Relaxed crystal structures

K2MgTiO4 (Pca21), relaxed in r2SCAN+rVV10:
{"group": "Pca2_1", "cell": {"a": 11.249, "b": 5.612, "c": 15.941}, "sites": [["Ti", "4a", 0.0096, 0.017, 0.188], ["Ti", "4a", 0.734, 0.474, 0.9322], ["Mg", "4a", 0.2645, 0.0295, 0.0634], ["Mg", "4a", 0.9897, 0.4843, 0.808], ["K", "4a", 0.0118, 0.511, 0.0574], ["K", "4a", 0.9872, -0.0098, 0.9386], ["K", "4a", 0.2675, 0.5453, 0.1813], ["K", "4a", 0.7351, 0.9579, 0.8162], ["O", "4a", 0.3061, 0.3228, 0.0051], ["O", "4a", 0.6963, 0.1955, 0.984], ["O", "4a", 0.4136, 0.8888, 0.1025], ["O", "4a", 0.596, 0.6124, 0.8988], ["O", "4a", 0.9745, 0.1824, 0.283], ["O", "4a", 0.0183, 0.2977, 0.7071], ["O", "4a", 0.1639, 0.0797, 0.1605], ["O", "4a", 0.8261, 0.4205, 0.8406]]}

Cs2MgTiO4 (Pca21), relaxed in r2SCAN+rVV10:
{"group": "Pca2_1", "cell": {"a": 11.927, "b": 5.922, "c": 16.877}, "sites": [["Ti", "4a", 0.004, 0.0018, 0.188], ["Ti", "4a", 0.742, 0.4673, 0.9379], ["Mg", "4a", 0.2573, 0.0334, 0.0627], ["Mg", "4a", 0.9961, 0.4982, 0.8122], ["Cs", "4a", 0.0063, 0.4998, 0.0627], ["Cs", "4a", 0.9929, 0.9995, 0.9368], ["Cs", "4a", 0.2566, 0.5484, 0.187], ["Cs", "4a", 0.7438, 0.9528, 0.8129], ["O", "4a", 0.2767, 0.3321, 0.0159], ["O", "4a", 0.7235, 0.187, 0.98], ["O", "4a", 0.3982, 0.9442, 0.1128], ["O", "4a", 0.6112, 0.5555, 0.892], ["O", "4a", 0.9856, 0.1983, 0.2697], ["O", "4a", 0.0118, 0.2842, 0.7254], ["O", "4a", 0.1423, 0.0387, 0.1445], ["O", "4a", 0.8505, 0.46, 0.8624]]}

K2BeTiO4 (Pca21), relaxed in r2SCAN+rVV10:
{"group": "Pca2_1", "cell": {"a": 10.745, "b": 5.336, "c": 15.278}, "sites": [["Ti", "4a", 0.0084, 0.008, 0.188], ["Ti", "4a", 0.7391, 0.4662, 0.9367], ["Be", "4a", 0.263, 0.0314, 0.0637], ["Be", "4a", 0.9942, 0.4916, 0.8111], ["K", "4a", 0.01, 0.5075, 0.0611], ["K", "4a", 0.9824, 0.9965, 0.9366], ["K", "4a", 0.2595, 0.5461, 0.1847], ["K", "4a", 0.7365, 0.9469, 0.8138], ["O", "4a", 0.2868, 0.3102, 0.0195], ["O", "4a", 0.7131, 0.1626, 0.987], ["O", "4a", 0.3976, 0.9233, 0.1018], ["O", "4a", 0.5939, 0.5741, 0.89], ["O", "4a", 0.9845, 0.2155, 0.2801], ["O", "4a", 0.0167, 0.3102, 0.7252], ["O", "4a", 0.1651, 0.0509, 0.146], ["O", "4a", 0.8525, 0.4433, 0.8492]]}

K2BeTiO4 (I-4), relaxed in r2SCAN+rVV10:
{"group": "I-4", "cell": {"a": 5.4, "c": 7.598}, "sites": [["Ti", "2a", 0, 0, 0], ["Be", "2c", 0, 0.5, 0.25], ["K", "2b", 0, 0, 0.5], ["K", "2d", 0, 0.5, 0.75], ["O", "8g", 0.0957, 0.2629, 0.1314]]}
